Relaxed surfaces of BeCa7Ag24F48 (Cm)

Miller indices refer to the conventional cell with roughly a = 13.6 Å, b = 14.7 Å, c = 12.3 Å, beta = 94.5°. A slab's termination, or an adsorbate's site, needn't be the most stable one. Unless it was free, the lattice is the bulk crystal's, which may come from another functional.

A (001) slab (24 Ag, 1 Be, 7 Ca and 48 F atoms, net moment 4 μB), relaxed in r2SCAN with the first 31 atoms held:
80
Lattice="9.9343 0 0 -0.5064 9.9214 0 0 0 26.3638" pbc="T T F"
F 7.403 2.478 11.211
F 2.097 7.52 11.211
F 4.819 5.072 11.525
Ag 7.158 4.965 11.593
Ag 4.594 7.401 11.593
Ag 6.013 1.054 11.802
Ag 9.631 2.04 11.823
Ag 0.746 6.059 11.802
Ag 1.546 9.723 11.823
Ag 3.426 3.606 11.909
Ag 8.526 8.972 12.074
F 2.021 2.127 12.414
F 9.369 4.532 12.363
F 6.857 7.216 12.383
F 4.048 9.588 12.363
F 6.253 1.183 13.887
F 0.862 6.306 13.887
F 3.524 3.709 14.021
F 7.043 4.78 14.011
F 4.415 7.277 14.011
F 9.725 2.32 14.08
F 1.821 9.83 14.08
F 8.258 8.691 14.182
Ca 6.622 6.969 14.649
Ca 9.186 4.475 14.712
Ca 4.001 9.402 14.712
Ca 1.95 2.052 14.892
Ag 5.622 3.255 15.154
Ag 2.964 5.781 15.154
Ag 8.142 0.768 15.284
Ag 0.352 8.171 15.284
F 2.273 2.392 7.693
F 8.734 4.137 7.661
F 6.191 6.515 7.702
F 3.686 8.934 7.661
F 5.399 2.799 7.889
F 2.521 5.535 7.889
F 8.477 0.429 8.197
F -0.004 8.488 8.197
Ag 8.284 6.097 8.427
Ag 5.667 8.584 8.427
Ag 3.925 1.36 8.562
Ag 1.158 3.989 8.562
Ca 4.694 4.94 8.563
Ca 7.63 2.502 8.786
Ca 2.11 7.748 8.786
Be 8.787 9.247 8.882
F 7.709 8.113 9.273
F 6.697 4.46 9.484
F 4.112 6.916 9.484
F 5.868 0.672 9.627
F 0.372 5.895 9.627
F 9.791 2.735 9.693
F 2.233 9.917 9.693
F 3.372 3.548 9.842
F 9.302 9.789 10.265
F 4.034 1.491 15.643
F 1.284 4.105 15.643
F 8.566 6.395 15.749
F 5.951 8.881 15.749
F 0.421 0.443 15.92
F 5.244 5.518 15.93
F 7.9 2.951 15.95
F 2.544 8.04 15.95
F 2.084 2.194 17.639
Ag 4.325 1.902 18.025
Ag 1.679 4.416 18.025
Ag 9.064 6.939 18.131
Ag 6.468 9.406 18.131
Ag 0.658 0.692 18.211
Ag 7.534 3.548 18.164
F 9.341 4.721 18.156
Ag 3.16 7.705 18.164
F 4.239 9.569 18.156
Ag 5.339 5.618 18.253
F 6.797 7.153 18.297
F 6.503 1.674 18.477
F 3.884 4.087 18.508
F 1.34 6.58 18.477
F 8.643 9.095 18.6

A (001) slab (24 Ag, 1 Be, 7 Ca and 48 F atoms, net moment 5.3 μB), relaxed in r2SCAN with the first 33 atoms held:
80
Lattice="9.9343 0 0 -0.5064 9.9214 0 0 0 26.3154" pbc="T T F"
F 8.345 0.253 10.97
F -0.172 8.347 10.97
Ca 4.601 4.842 11.163
Ag 3.815 1.284 11.313
Ag 1.088 3.875 11.313
Ca 7.499 2.379 11.409
Ca 1.993 7.61 11.409
Be 8.749 9.207 11.742
Ag 8.198 6.047 11.771
Ag 5.621 8.495 11.771
F 6.568 4.321 12.099
F 3.98 6.78 12.099
F 9.593 2.683 12.347
F 2.19 9.717 12.347
F 5.879 0.858 12.383
F 0.557 5.915 12.383
F 3.292 3.465 12.508
F 7.773 8.179 12.492
F 9.41 9.903 12.977
F 7.403 2.478 13.922
F 2.097 7.52 13.922
F 4.819 5.072 14.236
Ag 7.158 4.965 14.304
Ag 4.594 7.401 14.304
Ag 6.013 1.054 14.514
Ag 9.631 2.04 14.534
Ag 0.746 6.059 14.514
Ag 1.546 9.723 14.534
Ag 3.426 3.606 14.621
Ag 8.526 8.972 14.785
F 2.021 2.127 15.125
F 9.369 4.532 15.074
F 4.048 9.588 15.074
F 2.676 2.816 6.958
F 5.551 0.409 7.804
F 0.126 5.565 7.804
F 7.49 7.882 7.878
Ag 1.372 1.444 7.962
Ag 4.466 2.412 8.333
Ag 2.181 4.583 8.333
Ag 6.041 6.358 8.318
F 9.363 9.853 8.267
Ag 7.634 0.097 8.378
Ag 9.342 3.594 8.42
Ag -0.293 7.629 8.378
Ag 3.113 9.513 8.42
F 4.595 4.835 8.777
F 7.807 2.166 9.018
F 1.766 7.907 9.018
F 2.313 2.434 9.952
F 5.311 2.687 10.473
F 8.698 4.316 10.474
F 2.413 5.441 10.473
F 3.867 8.906 10.474
F 6.226 6.552 10.617
F 6.914 7.276 15.118
F 6.211 1.311 16.606
F 7.042 4.783 16.584
F 0.993 6.27 16.606
F 4.418 7.276 16.584
F 9.654 2.226 16.7
F 3.549 3.735 16.729
F 1.731 9.755 16.7
F 8.307 8.742 16.96
Ca 6.558 6.901 17.392
Ca 9.101 4.353 17.468
Ca 3.883 9.311 17.468
Ca 1.818 1.914 17.599
Ag 5.551 3.223 17.814
Ag 2.936 5.708 17.814
Ag 8.131 0.718 17.98
Ag 0.303 8.157 17.98
F 3.884 1.416 18.273
F 1.216 3.951 18.273
F 8.579 6.354 18.275
F 5.908 8.892 18.275
F 5.043 5.307 18.445
F 7.638 2.793 18.518
F 2.401 7.771 18.518
F 0.365 0.384 18.639

A (110) slab (48 Ag, 2 Be, 14 Ca and 96 F atoms, net moment 6.3 μB), relaxed in r2SCAN with the first 86 atoms held:
160
Lattice="9.9343 0 0 -0.6677 12.5868 0 0 0 34.621" pbc="T T F"
Ag 3.147 12.432 11.897
F 6.253 5.127 12.09
F 4.07 6.806 12.498
F 1.324 11.296 12.646
Ag 9.631 3.018 12.831
F 6.869 10.061 12.822
F 2.021 3.604 12.951
Ca 1.95 6.082 13.015
Ca 6.831 12.466 12.995
F 7.403 2.383 13.234
F -0.21 5.256 13.236
Ag 4.593 9.02 13.179
F 4.534 11.458 13.271
F 9.593 0.799 13.351
F 2.196 8.538 13.411
F 7.903 7.229 14.032
F 3.292 0.916 14.14
Ag 5.622 6.277 14.23
Ag 3.426 3.017 14.399
Ag 8.056 9.302 14.42
Ag 0.42 12.287 14.484
F 3.524 5.12 14.62
F 8.052 11.346 14.849
F 6.568 0.46 14.972
F 1.287 6.659 15.138
F 9.369 3.418 15.349
Ca 9.186 5.767 15.423
F 4.03 9.685 15.409
Ca 3.934 12.083 15.441
Ag 7.158 2.626 15.739
F 7.043 5.05 15.689
F 4.819 2.552 15.841
Ag 1.816 8.873 15.814
F 9.389 8.814 15.937
F 1.775 11.312 15.889
F 0.557 0.654 16.58
F 5.267 7.086 16.567
Ag 8.198 0.036 16.677
Ag 0.746 2.774 16.843
Ag 2.964 6.136 16.752
Ag 5.447 9.155 16.872
F 5.536 11.238 17.082
F 0.862 4.841 17.205
F 3.98 0.323 17.428
F 8.58 6.591 17.416
Ca 6.622 5.565 17.91
F 6.857 3.288 18.03
F 1.286 9.765 18.12
Ag 4.594 2.49 18.171
F 4.415 4.911 18.182
Ag 9.145 8.807 18.227
Ca 1.326 12.174 18.218
F 2.097 2.101 18.268
F 6.843 8.761 18.322
F 7.773 0.637 18.847
F 9.094 11.694 18.929
Ag 0.352 6.132 19.145
F 2.597 6.948 19.066
Ag 4.953 12.486 19.122
Ag 2.861 9.026 19.349
F 3.175 11.087 19.476
F 8.258 5.003 19.603
Ag 8.526 2.883 19.766
Be 8.082 12.417 19.831
F 5.973 6.453 19.89
Ca 4.001 5.492 20.343
F 2.19 0.406 20.374
F 4.048 3.136 20.398
Ag 1.546 2.589 20.502
F 8.858 9.167 20.467
F 9.41 1.024 20.595
Ag 6.63 8.673 20.614
F 1.821 4.837 20.735
F 4.333 8.545 20.734
F 7.171 11.592 20.754
F 5.373 0.383 21.437
F 0.002 6.757 21.469
Ag 7.636 5.992 21.66
Ag 5.507 2.499 21.752
Ag 2.641 11.878 21.802
Ag 0.34 8.787 21.939
F 5.747 4.573 21.996
F 3.563 6.252 22.404
F 0.818 10.742 22.552
F 6.363 9.507 22.728
F 1.515 3.05 22.857
F 7.624 4.465 7.663
F 4.251 1.648 8.007
F -0.206 7.565 8.032
Ag 5.58 3.477 8.144
F 1.554 10.733 8.231
F 1.442 2.45 8.399
Ag 9.354 3.334 8.409
F 5.454 5.86 8.388
Ca 7.588 6.638 8.382
F 7.366 8.926 8.374
Ag 9.353 9.99 8.419
Ca 2.432 0.454 8.648
F 8.141 1.17 8.703
Ag 6.037 0.737 9.162
F 2.922 7.598 9.25
F -0.379 12.438 9.234
Ag 1.048 6.552 9.369
Ag 3.123 9.764 9.392
F 3.64 11.863 9.514
F 9.158 5.502 9.724
Be 9.061 0.651 9.879
F 4.556 3.841 10.449
Ca 4.61 6.227 10.395
F 6.712 7.141 10.391
Ag 1.92 3.234 10.534
Ag 6.938 9.617 10.544
F 9.532 1.936 10.623
F 4.756 9.196 10.645
F 2.596 1.13 10.762
F 2.322 5.472 10.77
F 7.489 12.335 10.792
F 9.13 9.797 10.85
F 5.757 0.994 11.603
F 0.48 7.321 11.674
Ag 5.958 3.082 11.849
Ag 8.244 6.322 11.832
Ag 0.776 9.351 12.103
F 7.192 1.914 22.762
Ag 9.299 2.379 22.946
Ca 1.374 5.635 22.921
Ca 6.475 11.767 22.905
F 1.943 8.113 23.107
F 9.242 4.612 23.216
Ag 4.28 8.563 23.168
F 4.021 11.012 23.203
F 9.263 0.203 23.304
F 7.123 6.614 23.734
F 2.797 0.439 24.007
Ag 4.89 5.929 24.247
Ag 8.259 8.6 24.324
Ag 2.837 2.504 24.403
Ag 0.03 11.655 24.452
F 6.15 0.284 24.578
F 2.762 4.613 24.587
F 0.089 6.819 24.619
F 7.685 10.717 24.718
Ca 8.307 5.314 25.221
Ag 6.21 2.332 25.327
F 8.235 2.907 25.288
Ag 1.984 8.473 25.449
Ca 3.65 11.781 25.405
F 6.091 4.456 25.453
F 4.235 9.583 25.482
F 1.586 10.725 25.587
F 4.198 1.793 25.866
Ag 5.804 8.204 25.907
F 9.89 0.253 26.239
Ag 0.378 2.364 26.16
F 3.673 6.934 26.191
F 7.551 7.102 26.353
F 0.186 4.521 26.487
Ag 1.895 5.829 26.48
Ag 7.1 12.244 26.529
F 5.065 11.993 27.084

A (110) slab (48 Ag, 2 Be, 14 Ca and 96 F atoms, net moment 6.1 μB), relaxed in r2SCAN with the first 86 atoms held:
160
Lattice="9.9343 0 0 -0.6677 12.5868 0 0 0 34.621" pbc="T T F"
Ag 3.147 12.432 11.897
F 6.253 5.127 12.09
F 4.07 6.806 12.498
F 1.324 11.296 12.646
Ag 9.631 3.018 12.831
F 6.869 10.061 12.822
F 2.021 3.604 12.951
Ca 1.95 6.082 13.015
Ca 6.831 12.466 12.995
F 7.403 2.383 13.234
F -0.21 5.256 13.236
Ag 4.593 9.02 13.179
F 4.534 11.458 13.271
F 9.593 0.799 13.351
F 2.196 8.538 13.411
F 7.903 7.229 14.032
F 3.292 0.916 14.14
Ag 5.622 6.277 14.23
Ag 3.426 3.017 14.399
Ag 8.056 9.302 14.42
Ag 0.42 12.287 14.484
F 3.524 5.12 14.62
F 8.052 11.346 14.849
F 6.568 0.46 14.972
F 1.287 6.659 15.138
F 9.369 3.418 15.349
Ca 9.186 5.767 15.423
F 4.03 9.685 15.409
Ca 3.934 12.083 15.441
Ag 7.158 2.626 15.739
F 7.043 5.05 15.689
F 4.819 2.552 15.841
Ag 1.816 8.873 15.814
F 9.389 8.814 15.937
F 1.775 11.312 15.889
F 0.557 0.654 16.58
F 5.267 7.086 16.567
Ag 8.198 0.036 16.677
Ag 0.746 2.774 16.843
Ag 2.964 6.136 16.752
Ag 5.447 9.155 16.872
F 5.536 11.238 17.082
F 0.862 4.841 17.205
F 3.98 0.323 17.428
F 8.58 6.591 17.416
Ca 6.622 5.565 17.91
F 6.857 3.288 18.03
F 1.286 9.765 18.12
Ag 4.594 2.49 18.171
F 4.415 4.911 18.182
Ag 9.145 8.807 18.227
Ca 1.326 12.174 18.218
F 2.097 2.101 18.268
F 6.843 8.761 18.322
F 7.773 0.637 18.847
F 9.094 11.694 18.929
Ag 0.352 6.132 19.145
F 2.597 6.948 19.066
Ag 4.953 12.486 19.122
Ag 2.861 9.026 19.349
F 3.175 11.087 19.476
F 8.258 5.003 19.603
Ag 8.526 2.883 19.766
Be 8.082 12.417 19.831
F 5.973 6.453 19.89
Ca 4.001 5.492 20.343
F 2.19 0.406 20.374
F 4.048 3.136 20.398
Ag 1.546 2.589 20.502
F 8.858 9.167 20.467
F 9.41 1.024 20.595
Ag 6.63 8.673 20.614
F 1.821 4.837 20.735
F 4.333 8.545 20.734
F 7.171 11.592 20.754
F 5.373 0.383 21.437
F 0.002 6.757 21.469
Ag 7.636 5.992 21.66
Ag 5.507 2.499 21.752
Ag 2.641 11.878 21.802
Ag 0.34 8.787 21.939
F 5.747 4.573 21.996
F 3.563 6.252 22.404
F 0.818 10.742 22.552
F 6.363 9.507 22.728
F 1.515 3.05 22.857
F 7.586 4.415 7.686
F 4.193 1.666 8.021
F -0.233 7.483 7.958
Ag 5.507 3.509 8.157
F 7.372 8.905 8.342
F 1.538 10.717 8.271
F 1.409 2.456 8.438
Ag 9.321 3.321 8.443
F 5.441 5.884 8.381
Ca 7.591 6.613 8.366
Ag 9.362 9.934 8.421
Ca 2.405 0.443 8.676
F 8.131 1.173 8.705
Ag 6.008 0.797 9.153
F 2.88 7.609 9.187
F -0.398 12.437 9.244
Ag 1.032 6.525 9.346
Ag 3.155 9.755 9.384
F 3.636 11.864 9.523
F 9.138 5.447 9.724
Be 9.042 0.644 9.888
Ca 4.603 6.338 10.379
F 6.759 7.133 10.384
Ag 1.989 3.263 10.531
F 4.556 3.873 10.45
Ag 6.922 9.637 10.505
F 9.505 1.927 10.639
F 4.713 9.015 10.677
F 2.599 1.149 10.777
F 2.341 5.498 10.772
F 9.143 9.799 10.843
F 7.466 12.322 10.788
F 5.748 1.006 11.604
F 0.479 7.318 11.666
Ag 5.956 3.093 11.845
Ag 8.255 6.305 11.828
Ag 0.779 9.348 12.097
F 7.192 1.908 22.763
Ca 1.374 5.617 22.92
Ca 6.466 11.768 22.902
Ag 9.306 2.368 22.953
F 1.945 8.117 23.107
F 9.226 4.614 23.201
Ag 4.279 8.559 23.16
F 4.034 11.015 23.198
F 9.253 0.182 23.31
F 7.103 6.609 23.72
F 2.794 0.408 24.021
Ag 4.877 5.913 24.253
Ag 8.263 8.594 24.328
Ag 2.835 2.493 24.432
Ag 0.031 11.646 24.455
F 6.167 0.266 24.599
F 2.763 4.631 24.576
F 0.069 6.829 24.605
F 7.67 10.701 24.732
Ca 8.297 5.308 25.213
Ag 6.211 2.32 25.335
F 8.237 2.912 25.279
Ca 3.645 11.769 25.401
F 6.087 4.449 25.463
Ag 1.962 8.446 25.456
F 4.206 9.555 25.458
F 1.577 10.704 25.589
F 4.216 1.742 25.887
Ag 5.785 8.194 25.902
Ag 0.385 2.354 26.123
F 9.875 0.237 26.246
F 3.669 6.928 26.219
F 7.541 7.102 26.341
F 0.181 4.519 26.47
Ag 1.897 5.81 26.492
Ag 7.104 12.211 26.532
F 5.087 11.898 27.08

A (20-1) slab (48 Ag, 2 Be, 14 Ca and 96 F atoms, net moment 4 μB), relaxed in r2SCAN with the first 70 atoms held:
160
Lattice="14.4028 0 0 -7.2014 13.8722 0 0 0 26.1644" pbc="T T F"
F 7.201 7.158 10.93
F 7.201 0.023 10.972
F 0 6.999 10.971
F 3.838 0.055 11.081
F 10.565 0.055 11.081
F 3.718 6.899 11.072
F 10.684 6.899 11.072
Ag 5.424 1.688 11.325
Ag 8.979 1.688 11.325
Ag 5.373 8.588 11.387
Ag 9.029 8.588 11.387
Ag -1.833 8.499 11.503
Ag 1.833 8.499 11.503
F 0 0.159 11.713
Ag 3.633 4.901 11.721
Ag 10.77 4.901 11.721
Ag 0 5.027 11.737
Ag 0 11.945 11.741
Ag -3.583 11.961 11.752
Ag 3.583 11.961 11.752
Ag 1.881 1.431 11.855
Ag 12.522 1.431 11.855
Ag 7.201 11.938 11.925
F 7.201 2.873 12.154
Ag 7.201 5.413 12.173
F 3.671 2.871 12.411
F 10.732 2.871 12.411
F -3.659 9.939 12.363
F 0 9.948 12.387
F 3.659 9.939 12.363
F 7.201 9.87 12.351
F 0 3.031 12.455
F 0 5.535 13.732
F 0 12.52 13.709
Be 7.201 2.793 13.757
F 3.66 5.208 13.773
F 10.743 5.208 13.773
F -3.488 12.458 13.767
F 3.488 12.458 13.767
F -1.812 8.346 13.875
F 1.812 8.346 13.875
F 5.452 8.435 13.904
F 8.951 8.435 13.904
F 1.903 1.463 14.036
F 12.5 1.463 14.036
F 7.201 12.111 14.008
F 7.201 4.318 14.103
F 5.875 2.125 14.15
F 8.528 2.125 14.15
Ag 5.576 6.277 14.617
Ag 8.826 6.277 14.617
Ca 0 2.616 14.746
Ca -3.577 9.512 14.715
Ca 3.577 9.512 14.715
Ca 7.201 9.719 14.732
Ca 3.797 2.928 14.832
Ca 10.606 2.928 14.832
Ca 0 9.473 14.779
Ag -1.768 6.246 15.092
Ag 1.768 6.246 15.092
Ag -5.286 13.156 15.135
Ag -1.735 13.199 15.065
Ag 1.735 13.199 15.065
Ag 5.286 13.156 15.135
F -1.785 3.878 15.235
F 1.785 3.878 15.235
F -1.798 10.779 15.218
F 1.798 10.779 15.218
F -5.282 10.795 15.395
F 5.282 10.795 15.395
F 7.201 2.946 7.402
F 0 1.84 7.6
F 3.425 2.296 7.627
F 10.977 2.296 7.627
F 0 9.146 7.623
F -3.781 9.901 7.644
F 3.781 9.901 7.644
F 5.383 5.766 7.691
F 9.02 5.766 7.691
F 7.201 9.537 7.685
Be 0 0.393 7.87
F -1.734 5.762 7.936
F 1.734 5.762 7.936
F -1.98 12.806 8.019
F 1.98 12.806 8.019
F -5.902 13.54 7.952
F 5.902 13.54 7.952
Ag 5.406 3.572 8.33
Ag 8.997 3.572 8.33
Ag -1.774 10.487 8.268
Ag 1.774 10.487 8.268
Ag -1.731 3.497 8.424
Ag 1.731 3.497 8.424
Ca 0 7.118 8.588
Ag 5.529 10.532 8.594
Ag 8.874 10.532 8.594
Ca 3.456 0.28 8.678
Ca 10.947 0.28 8.678
Ca 3.629 6.742 8.703
Ca 10.774 6.742 8.703
Ca 7.201 6.763 8.659
Ca 0 13.708 8.671
F 5.514 1.337 9.061
F 8.888 1.337 9.061
F 5.365 8.052 9.135
F 9.038 8.052 9.135
F -1.959 8.169 9.256
F 1.959 8.169 9.256
F 3.8 4.538 9.628
F 10.603 4.538 9.628
F 0 11.475 9.616
F 0 4.405 9.707
F -4.147 11.779 9.692
F 4.147 11.779 9.692
F 1.97 1.723 9.787
F 12.432 1.723 9.787
F 7.201 4.754 9.752
F 7.201 11.326 9.843
F 0 0.516 15.744
F 3.978 0.749 15.689
F 10.425 0.749 15.689
F -3.614 7.451 15.718
F 3.614 7.451 15.718
F 7.201 7.474 15.733
F 5.056 4.49 15.895
F 9.347 4.49 15.895
F 0 7.532 15.878
F 7.201 0.067 16.051
F 7.201 9.863 17.269
F 3.243 2.817 17.37
F 11.16 2.817 17.37
F 0 2.905 17.359
F -3.373 9.79 17.399
F 3.373 9.79 17.399
F 0 9.895 17.432
Ag -1.772 4.453 17.677
Ag 1.772 4.453 17.677
Ag -5.452 11.444 17.658
Ag -1.779 11.37 17.712
Ag 1.779 11.37 17.712
Ag 5.452 11.444 17.658
Ag 2.952 0.728 17.784
Ag 11.451 0.728 17.784
Ag -3.283 7.727 17.994
Ag 3.283 7.727 17.994
Ag 7.201 7.843 18.014
Ag 0 0.864 18.056
Ag 5.455 4.512 18.087
Ag 8.948 4.512 18.087
Ag 7.201 0.894 18.208
Ag 0 7.835 18.164
F 7.201 3.024 18.347
F -3.577 12.607 18.262
F 3.577 12.607 18.262
F 0 5.678 18.352
F 0 12.575 18.42
F 3.488 5.668 18.521
F 10.915 5.668 18.521
F 7.201 12.7 18.621
F 7.201 5.918 18.857
